Relaxed structures from a DFT study of interstitial H in amorphous InGaZnO4 of low density (5.24 g/cm³)

They can include metastable forms and reference structures, such as a clean host or a free molecule. Learned potentials proposed many of the starting structures, and made any amorphous part.

A periodic cell (Ga24HIn24O96Zn24, charge -1), relaxed in r2SCAN:
169
Lattice="13.4749 0 0 0 13.4749 0 0 0 13.4749" pbc="T T T"
O 8.351 3.663 0.135
In 7.111 5.476 0.195
O 9.48 12.197 0.22
O 2.808 5.537 0.273
O 5.558 7.268 0.409
O 10.949 1.378 0.477
O 1.354 8.854 0.51
O 11.541 4.276 0.722
O 13.345 0.028 0.899
Zn 10.508 8.893 0.886
O 2.86 0.495 1.139
In 1.375 6.893 1.106
O 10.804 7.062 1.329
O 8.761 9.517 1.384
Zn 0.315 10.173 1.387
In 9.793 2.901 1.558
O 1.392 3.832 1.711
Zn 8.861 12.88 1.907
Ga 1.342 13.104 1.872
O 12.059 9.597 1.963
Zn 11.914 0.755 2.107
O 7.671 6.07 2.06
Zn 5.18 6.896 2.233
O 8.848 1.193 2.377
In 12.958 4.266 2.419
O 5.254 4.927 2.417
Zn 9.539 6.018 2.405
O 13.305 6.396 2.384
O 1.419 11.364 2.365
O 7.232 11.766 2.373
O 2.949 6.801 2.521
In 3.218 4.517 2.662
Ga 3.417 0.956 2.928
O 11.736 2.518 2.871
Ga 8.35 10.351 2.912
O 9.382 4.097 3.214
In 11.866 7.676 3.275
O 3.634 2.636 3.54
In 7.132 4.634 3.502
O 9.648 11.642 3.504
O 4.945 0.23 3.644
O 1.809 0.26 3.556
In 11.697 10.943 3.555
O 12.346 12.92 3.561
Ga 6.2 12.39 3.727
O 10.246 6.658 4.045
Zn 8.18 1.554 4.112
O 5.01 7.519 4.089
O 6.79 2.804 4.277
Ga 3.196 7.119 4.304
O 8.033 9.263 4.376
O 10.967 9.281 4.438
O 13.012 4.308 4.528
O 5.542 10.829 4.458
In 1.389 11.831 4.487
O 0.076 10.213 4.585
Zn 5.114 2.124 4.694
In 10.946 3.283 4.713
O 2.897 5.326 4.736
O 7.443 13.175 5.02
O 7.741 5.697 5.224
O 12.881 7.329 5.245
In 6.203 8.74 5.201
O 9.618 1.819 5.348
O 2.262 8.264 5.347
Zn 9.178 12.149 5.386
In 12.285 0.18 5.519
Ga 9.541 9.172 5.534
Ga 0.474 8.752 5.607
Ga 9.507 6.131 5.675
Ga 12.571 5.616 5.8
O 2.913 11.751 5.917
Ga 4.59 11.126 5.977
O 12.298 2.105 6.076
Zn 0.418 3.138 6.118
O 10.853 4.927 6.066
O 0.487 12.731 6.204
Ga 3.192 4.575 6.353
O 10.662 12.841 6.549
O 5.359 1.437 6.56
O 5.01 4.339 6.574
O 9.734 7.739 6.6
O 4.659 9.404 6.59
O 9.213 10.618 6.619
Ga 6.633 0.124 6.668
O 2.331 2.931 6.662
O 6.829 7.77 7.021
O 0.093 4.826 7.107
In 6.745 5.566 7.059
O 5.73 12.057 7.104
Zn 2.859 8.706 7.153
In 9.809 1.199 7.267
O 0.927 9.234 7.371
In 1.98 12.579 7.62
Ga 5.58 2.903 7.664
O 7.291 3.441 7.774
O 2.689 5.599 7.835
O 7.972 0.379 7.876
O 8.754 5.698 7.877
Zn 8.676 7.631 8.19
Zn 5.586 8.587 8.23
Zn 10.127 11.261 8.174
Ga 2.643 2.403 8.442
O 10.14 2.872 8.536
Ga 1.039 5.077 8.633
Ga 8.754 4.083 8.72
O 3.679 8.257 8.822
O 2.284 0.687 8.931
O 3.585 11.639 8.873
Ga 5.415 11.662 8.894
O 5.976 5.943 9.035
O 4.357 2.855 9.062
In 0.11 9.886 9.069
O 10.219 0.197 9.264
In 3.98 6.264 9.341
O 6.152 10.036 9.34
O 0.771 11.867 9.316
O 1.413 3.409 9.381
O 11.712 10.833 9.393
O 12.655 1.222 9.623
O 0.335 6.389 9.623
Zn 12.365 12.796 9.605
O 8.845 11.39 9.687
Ga 8.288 13.171 9.652
Ga 10.954 1.847 9.839
O 8.756 8.43 9.886
O 6.387 12.853 9.854
Ga 7.791 9.974 10.233
O 8.291 4.324 10.462
In 2.569 12.433 10.539
Zn 0.575 2.101 10.55
Zn 3.717 9.091 10.629
Zn 6.997 5.823 10.678
O 3.285 5.173 10.925
O 13.413 8.961 10.986
Zn 5.76 0.451 11.245
In 4.56 3.502 11.185
Ga 0.659 7.003 11.242
O 5.057 7.832 11.164
O 8.324 0.589 11.338
O 2.661 10.5 11.384
O 10.443 2.303 11.528
O 6.115 2.235 11.588
Zn 9.536 7.634 11.562
In 11.778 10.409 11.564
O 2.273 7.815 11.655
O 11.834 12.632 11.676
In 8.149 2.738 11.762
O 4.017 13.368 11.778
O 1.346 0.172 11.893
H 10.845 6.594 11.896
O 7.319 9.971 12.01
O 5.749 5.014 12.13
O 0.097 2.951 12.181
O 7.864 6.839 12.163
Ga 1.414 9.5 12.268
In 10.09 0.215 12.435
O 3.044 2.668 12.423
O 10.29 9.365 12.433
In 4.107 6.503 12.482
Zn 6.495 8.309 12.48
Ga 13.392 12.791 12.698
Ga 2.902 0.903 12.81
O 0.142 6.146 12.804
O 0.068 10.926 12.829
Zn 11.822 2.861 12.873
In 1.546 4.07 13.047
Zn 8.617 10.581 13.218
Zn 11.648 6.057 13.355

A periodic cell (Ga24HIn24O96Zn24, charge -1), relaxed in HSE06:
169
Lattice="13.4749 0 0 0 13.4749 0 0 0 13.4749" pbc="T T T"
O 8.369 3.648 0.12
In 7.149 5.469 0.158
O 2.763 5.558 0.22
O 9.436 12.227 0.198
O 5.548 7.234 0.4
O 10.963 1.386 0.47
O 1.39 8.846 0.506
O 11.545 4.28 0.722
Zn 10.512 8.915 0.891
O 13.355 13.47 0.915
In 1.352 6.885 1.088
O 2.859 0.47 1.16
O 10.779 7.077 1.328
O 8.763 9.534 1.389
Zn 0.342 10.146 1.394
In 9.805 2.901 1.556
O 1.404 3.846 1.745
Zn 8.84 12.883 1.902
Ga 1.345 13.072 1.891
O 7.647 6.024 2.036
O 12.076 9.598 1.978
Zn 11.926 0.766 2.109
Zn 5.159 6.872 2.223
O 8.908 1.189 2.396
In 12.953 4.28 2.41
Zn 9.518 6.022 2.399
O 13.278 6.403 2.362
O 1.426 11.341 2.398
O 7.226 11.769 2.387
O 5.214 4.929 2.5
O 2.904 6.761 2.523
In 3.2 4.508 2.751
Ga 3.408 0.94 2.941
O 11.75 2.534 2.869
Ga 8.35 10.357 2.918
O 9.395 4.104 3.193
In 11.845 7.675 3.264
In 7.122 4.627 3.5
O 9.655 11.631 3.496
O 1.809 0.234 3.567
O 4.939 0.22 3.641
O 3.608 2.613 3.566
In 11.704 10.943 3.56
O 12.341 12.914 3.561
Ga 6.2 12.391 3.739
O 10.208 6.696 4.03
Zn 8.205 1.571 4.114
O 4.975 7.581 4.052
O 6.774 2.782 4.189
Ga 3.178 7.141 4.286
O 8.018 9.29 4.392
O 10.963 9.285 4.422
O 13.017 4.337 4.507
O 5.536 10.842 4.475
In 1.401 11.821 4.511
O 0.062 10.241 4.63
Zn 5.124 2.099 4.682
In 10.957 3.293 4.705
O 2.902 5.356 4.772
O 7.447 13.174 5.027
O 7.74 5.664 5.225
O 12.872 7.344 5.223
In 6.182 8.749 5.187
O 2.243 8.273 5.34
O 9.567 1.941 5.397
Zn 9.202 12.152 5.376
In 12.327 0.193 5.501
Ga 9.544 9.169 5.522
Ga 0.46 8.759 5.613
Ga 9.5 6.134 5.652
Ga 12.573 5.634 5.782
O 2.912 11.75 5.941
O 12.326 2.116 6.019
O 10.86 4.951 6.031
Ga 4.588 11.132 5.993
Zn 0.431 3.169 6.089
O 0.51 12.752 6.21
Ga 3.199 4.599 6.381
O 10.672 12.911 6.473
O 5.387 1.449 6.558
O 5.01 4.361 6.603
O 9.719 7.736 6.585
O 4.65 9.407 6.585
O 9.275 10.621 6.615
Ga 6.644 0.124 6.673
O 2.34 2.957 6.672
O 6.812 7.765 6.986
O 0.103 4.854 7.083
In 6.755 5.568 7.061
O 5.721 12.073 7.114
Zn 2.85 8.695 7.152
In 9.805 1.198 7.252
O 0.905 9.197 7.388
In 1.99 12.605 7.63
Ga 5.576 2.91 7.667
O 7.277 3.458 7.789
O 7.982 0.376 7.878
O 2.687 5.621 7.855
O 8.754 5.693 7.884
Zn 8.681 7.62 8.183
Zn 5.588 8.59 8.213
Zn 10.11 11.168 8.227
Ga 2.646 2.413 8.444
O 10.13 2.857 8.53
Ga 1.027 5.103 8.618
Ga 8.756 4.075 8.713
O 3.69 8.236 8.811
O 2.293 0.699 8.924
O 3.594 11.668 8.888
Ga 5.421 11.671 8.904
O 5.99 5.979 9.025
O 4.361 2.849 9.067
In 0.111 9.905 9.063
O 10.237 0.183 9.243
In 4.001 6.256 9.342
O 6.157 10.041 9.324
O 0.775 11.872 9.304
O 1.414 3.437 9.357
O 11.719 10.824 9.405
O 12.646 1.239 9.638
O 0.277 6.352 9.643
Zn 12.366 12.806 9.619
Ga 8.303 13.17 9.649
O 8.834 11.385 9.705
Ga 10.936 1.835 9.832
O 8.763 8.45 9.868
O 6.405 12.85 9.863
Ga 7.775 9.972 10.24
Zn 0.518 2.206 10.522
O 8.292 4.295 10.456
Zn 3.685 9.056 10.623
In 2.572 12.417 10.551
Zn 7.001 5.795 10.669
O 3.344 5.143 10.91
O 13.405 8.98 10.964
In 4.581 3.47 11.198
Ga 0.621 7.007 11.238
O 5.034 7.813 11.174
Zn 5.771 0.419 11.273
O 8.368 0.599 11.322
O 2.648 10.486 11.374
O 10.46 2.3 11.522
Zn 9.534 7.649 11.546
O 6.13 2.21 11.591
O 2.243 7.806 11.617
In 11.791 10.401 11.566
O 11.845 12.62 11.691
In 8.156 2.724 11.759
O 4.029 13.332 11.793
O 1.377 0.106 11.937
H 10.828 6.587 11.87
O 7.309 9.956 12.011
O 5.768 4.984 12.138
O 7.861 6.836 12.145
O 0.125 2.965 12.209
Ga 1.411 9.483 12.261
In 10.111 0.22 12.44
O 10.3 9.382 12.433
O 3.082 2.628 12.454
In 4.118 6.467 12.473
Zn 6.475 8.295 12.478
Ga 13.403 12.759 12.717
Ga 2.917 0.858 12.828
O 0.093 6.219 12.812
O 0.058 10.897 12.838
Zn 11.826 2.878 12.867
In 1.599 4.001 13.104
Zn 8.604 10.585 13.221
Zn 11.638 6.075 13.365

A periodic cell (Ga24HIn24O96Zn24, charge -1), relaxed in r2SCAN:
169
Lattice="13.4749 0 0 0 13.4749 0 0 0 13.4749" pbc="T T T"
O 8.366 3.603 0.056
In 7.157 5.456 0.143
O 9.393 12.257 0.206
O 2.924 5.468 0.368
O 5.59 7.26 0.415
O 10.904 1.379 0.47
Zn 12.149 5.859 0.473
O 1.381 8.834 0.591
O 13.411 0.174 0.809
Zn 10.473 8.794 0.877
O 11.693 4.01 0.958
O 2.893 0.412 1.111
In 1.489 6.869 1.119
O 10.797 6.952 1.226
O 8.723 9.467 1.309
Zn 0.304 10.147 1.426
In 9.701 2.849 1.497
O 1.49 3.724 1.745
Zn 8.834 12.865 1.938
Ga 1.303 13.101 1.853
Zn 11.855 0.701 2.002
O 7.751 5.929 2.009
O 12.041 9.449 2.008
O 13.28 6.222 2.24
Zn 5.066 6.954 2.217
O 7.178 11.751 2.341
Zn 9.601 5.908 2.376
O 1.391 11.359 2.386
O 9.12 1.118 2.547
O 5.228 5.011 2.456
In 13.118 3.93 2.603
O 2.936 6.842 2.61
In 3.25 4.477 2.699
Ga 8.266 10.307 2.828
Ga 3.399 0.933 2.898
O 9.618 4.059 3.162
In 11.93 7.568 3.2
O 12.102 2.133 3.328
O 12.444 12.819 3.287
O 9.61 11.519 3.42
O 1.768 0.296 3.511
O 3.679 2.6 3.529
In 7.042 4.648 3.493
In 11.642 10.953 3.481
O 4.905 0.182 3.64
Ga 6.175 12.368 3.732
O 6.783 2.7 3.877
O 10.206 6.763 3.966
O 4.982 7.54 4.112
Zn 8.272 1.576 4.198
O 7.944 9.274 4.329
Ga 3.218 7.08 4.409
O 5.468 10.837 4.49
In 1.289 11.854 4.481
Zn 5.197 2.046 4.626
O 13.018 4.352 4.627
O 10.989 9.29 4.588
O 13.386 10.294 4.644
In 10.914 3.367 4.791
O 2.872 5.284 4.75
O 7.461 13.176 4.944
In 12.42 0.538 5.029
O 7.72 5.663 5.184
O 12.968 7.407 5.212
In 6.089 8.829 5.227
Zn 9.215 12.189 5.333
H 1.254 7.75 5.466
Ga 9.386 9.267 5.526
O 9.337 2.307 5.578
Ga 9.463 6.19 5.602
O 2.182 8.056 5.585
Ga 12.472 9.148 5.767
Ga 12.586 5.705 5.859
O 2.812 11.808 5.912
O 10.743 13.146 5.905
Ga 4.482 11.176 6.009
O 0.449 13.013 6.045
O 10.857 5.086 6.054
O 12.148 2.173 6.264
Zn 0.302 3.158 6.344
Ga 3.166 4.527 6.369
O 5.471 1.437 6.494
O 4.998 4.301 6.514
O 9.6 7.791 6.514
Ga 6.736 0.107 6.639
O 4.447 9.436 6.591
O 9.24 10.71 6.622
O 2.253 2.922 6.696
In 6.712 5.556 7.039
O 6.717 7.788 6.991
O 5.746 12.073 7.039
In 10.072 1.214 7.15
O 0.053 4.912 7.196
Zn 2.526 8.938 7.392
O 12.004 9.577 7.421
Ga 5.588 2.883 7.631
In 1.848 12.732 7.555
O 8.145 0.368 7.743
O 7.261 3.488 7.785
O 8.73 5.705 7.818
O 2.695 5.518 7.878
Zn 8.583 7.607 8.123
Zn 5.444 8.627 8.176
Zn 10.395 10.613 8.233
Ga 2.646 2.435 8.473
O 10.193 2.889 8.536
Ga 8.795 4.069 8.642
Ga 1.046 5.073 8.718
In 0.227 9.851 8.698
O 3.631 8.219 8.85
O 3.595 11.685 8.792
Ga 5.407 11.722 8.837
O 2.322 0.722 8.937
O 4.382 2.859 9.039
O 5.972 5.925 9.018
O 10.387 0.203 9.123
O 0.76 11.947 9.211
In 3.983 6.239 9.348
O 6.092 10.063 9.29
O 1.41 3.399 9.433
Ga 8.475 13.139 9.47
O 11.856 10.813 9.614
O 8.964 11.351 9.57
Zn 12.349 12.766 9.602
O 12.725 1.213 9.686
O 0.346 6.34 9.741
O 8.767 8.563 9.703
Ga 11.034 1.862 9.809
O 6.52 12.826 9.754
Ga 7.755 10.085 10.064
O 8.361 4.328 10.405
In 2.557 12.383 10.461
Zn 0.67 2.015 10.615
Zn 7.032 5.767 10.622
Zn 3.678 9.051 10.638
O 3.333 5.122 10.951
Zn 5.811 0.42 11.109
O 8.459 0.567 11.172
In 4.622 3.456 11.172
O 5.073 7.818 11.158
O 0.004 8.836 11.232
Ga 0.695 7.035 11.319
O 2.694 10.489 11.427
O 6.199 2.194 11.503
O 10.519 2.301 11.519
In 8.238 2.696 11.642
Zn 9.155 8.129 11.555
In 11.96 10.322 11.605
O 11.868 12.626 11.741
O 4.077 13.331 11.681
O 1.412 0.161 11.842
O 2.363 7.748 11.785
O 7.532 9.806 11.904
O 5.802 4.994 12.109
O 7.902 6.821 12.101
O 0.179 2.922 12.228
Ga 1.461 9.482 12.334
In 10.136 0.186 12.374
O 3.14 2.611 12.438
In 4.133 6.465 12.478
Zn 6.455 8.295 12.451
O 10.386 9.319 12.453
Ga 13.45 12.811 12.674
Ga 2.986 0.825 12.78
Zn 11.913 2.775 12.893
O 0.282 6.029 12.864
O 0.141 10.954 12.928
In 1.653 4.018 13.071
Zn 8.656 10.619 13.187

A periodic cell (Ga24HIn24O96Zn24, charge -1), relaxed in HSE06:
169
Lattice="13.4749 0 0 0 13.4749 0 0 0 13.4749" pbc="T T T"
O 8.397 3.591 0.034
In 7.188 5.442 0.121
O 9.347 12.28 0.187
O 2.902 5.479 0.346
O 5.582 7.242 0.41
O 10.928 1.363 0.489
Zn 12.125 5.857 0.462
O 1.399 8.809 0.589
O 13.465 0.122 0.815
O 11.725 3.999 0.925
Zn 10.47 8.793 0.875
O 2.927 0.384 1.103
In 1.457 6.847 1.111
O 10.773 6.946 1.214
O 8.727 9.481 1.317
Zn 0.316 10.112 1.429
In 9.71 2.836 1.484
O 1.473 3.76 1.774
Ga 1.362 13.042 1.845
Zn 8.794 12.885 1.921
Zn 11.951 0.709 1.995
O 7.753 5.805 2.003
O 12.04 9.443 2.024
O 13.249 6.232 2.239
Zn 4.966 6.985 2.186
Zn 9.602 5.873 2.383
O 1.403 11.317 2.408
O 7.164 11.747 2.353
O 8.996 1.16 2.494
O 5.14 5.059 2.513
In 13.081 3.94 2.597
O 2.876 6.839 2.619
In 3.198 4.474 2.766
Ga 8.265 10.319 2.832
Ga 3.415 0.923 2.886
O 9.813 4.046 3.127
In 11.906 7.567 3.19
O 12.16 2.115 3.339
O 12.442 12.805 3.307
O 9.609 11.531 3.411
O 1.808 0.251 3.496
O 3.671 2.59 3.519
In 6.908 4.714 3.534
In 11.634 10.953 3.477
O 4.93 0.199 3.624
Ga 6.179 12.373 3.746
O 6.768 2.773 3.933
O 10.161 6.82 3.939
O 4.937 7.603 4.084
Zn 8.258 1.634 4.185
O 7.921 9.298 4.333
Ga 3.192 7.104 4.405
O 5.458 10.859 4.512
In 1.283 11.846 4.491
Zn 5.193 2.032 4.623
O 13.036 4.366 4.616
O 10.972 9.31 4.588
O 13.366 10.312 4.659
In 10.955 3.354 4.803
O 2.878 5.31 4.78
In 12.419 0.529 5.037
O 7.457 13.19 4.954
O 7.715 5.665 5.188
O 12.943 7.419 5.197
In 6.066 8.842 5.218
Zn 9.22 12.199 5.327
H 1.233 7.777 5.461
Ga 9.369 9.274 5.518
O 9.37 2.3 5.559
Ga 9.463 6.206 5.563
O 2.159 8.066 5.586
Ga 12.588 5.715 5.844
Ga 12.448 9.155 5.758
O 2.799 11.802 5.926
O 10.742 13.163 5.914
O 10.858 5.109 6.01
Ga 4.475 11.19 6.029
O 0.467 13.032 6.032
O 12.175 2.176 6.25
Zn 0.321 3.18 6.322
Ga 3.174 4.558 6.398
O 5.481 1.459 6.502
O 5.002 4.344 6.548
O 9.587 7.792 6.494
Ga 6.734 0.119 6.646
O 4.448 9.449 6.593
O 9.243 10.716 6.61
O 2.274 2.949 6.698
O 6.704 7.789 6.96
In 10.055 1.216 7.147
In 6.734 5.574 7.056
O 5.728 12.103 7.051
O 0.059 4.934 7.18
Zn 2.531 8.936 7.401
O 12 9.587 7.414
In 1.848 12.753 7.548
Ga 5.592 2.905 7.631
O 8.138 0.379 7.754
O 7.262 3.508 7.791
O 8.741 5.703 7.837
O 2.688 5.538 7.901
Zn 8.618 7.601 8.123
Zn 5.453 8.633 8.169
Zn 10.399 10.619 8.228
Ga 2.662 2.442 8.468
O 10.189 2.879 8.534
Ga 8.8 4.066 8.647
Ga 1.033 5.083 8.713
In 0.222 9.878 8.667
O 3.646 8.198 8.843
O 3.614 11.689 8.811
Ga 5.421 11.725 8.847
O 2.345 0.728 8.908
O 4.392 2.867 9.043
O 5.991 5.958 9.021
O 10.392 0.202 9.106
O 0.771 11.961 9.189
In 4.005 6.229 9.348
O 6.121 10.069 9.268
O 1.415 3.407 9.408
Ga 8.486 13.138 9.473
O 11.882 10.808 9.624
O 8.973 11.352 9.564
Zn 12.362 12.769 9.615
O 12.717 1.217 9.703
O 8.781 8.567 9.697
Ga 11.024 1.85 9.807
O 0.29 6.288 9.77
O 6.54 12.814 9.773
Ga 7.769 10.085 10.059
O 8.361 4.298 10.408
In 2.559 12.358 10.459
Zn 0.648 2.068 10.595
Zn 7.038 5.743 10.628
Zn 3.645 9.018 10.636
O 3.382 5.106 10.94
Zn 5.818 0.396 11.133
O 8.497 0.573 11.169
In 4.635 3.436 11.191
O 5.056 7.809 11.172
Ga 0.669 7.014 11.325
O 13.455 8.803 11.272
O 2.667 10.467 11.42
O 6.207 2.177 11.507
O 10.535 2.286 11.522
Zn 9.157 8.132 11.549
In 8.241 2.677 11.644
In 11.967 10.301 11.602
O 4.079 13.307 11.677
O 2.345 7.722 11.762
O 11.873 12.615 11.758
O 1.431 0.11 11.851
O 7.538 9.793 11.894
O 5.815 4.974 12.123
O 7.907 6.815 12.105
O 0.216 2.901 12.253
Ga 1.449 9.452 12.332
In 10.155 0.185 12.39
Zn 6.446 8.285 12.446
O 3.155 2.592 12.456
In 4.133 6.446 12.472
O 10.389 9.327 12.453
Ga 13.464 12.777 12.676
Ga 2.991 0.801 12.771
Zn 11.924 2.771 12.878
O 0.266 6.024 12.871
O 0.128 10.924 12.932
In 1.671 3.988 13.111
Zn 8.645 10.618 13.192
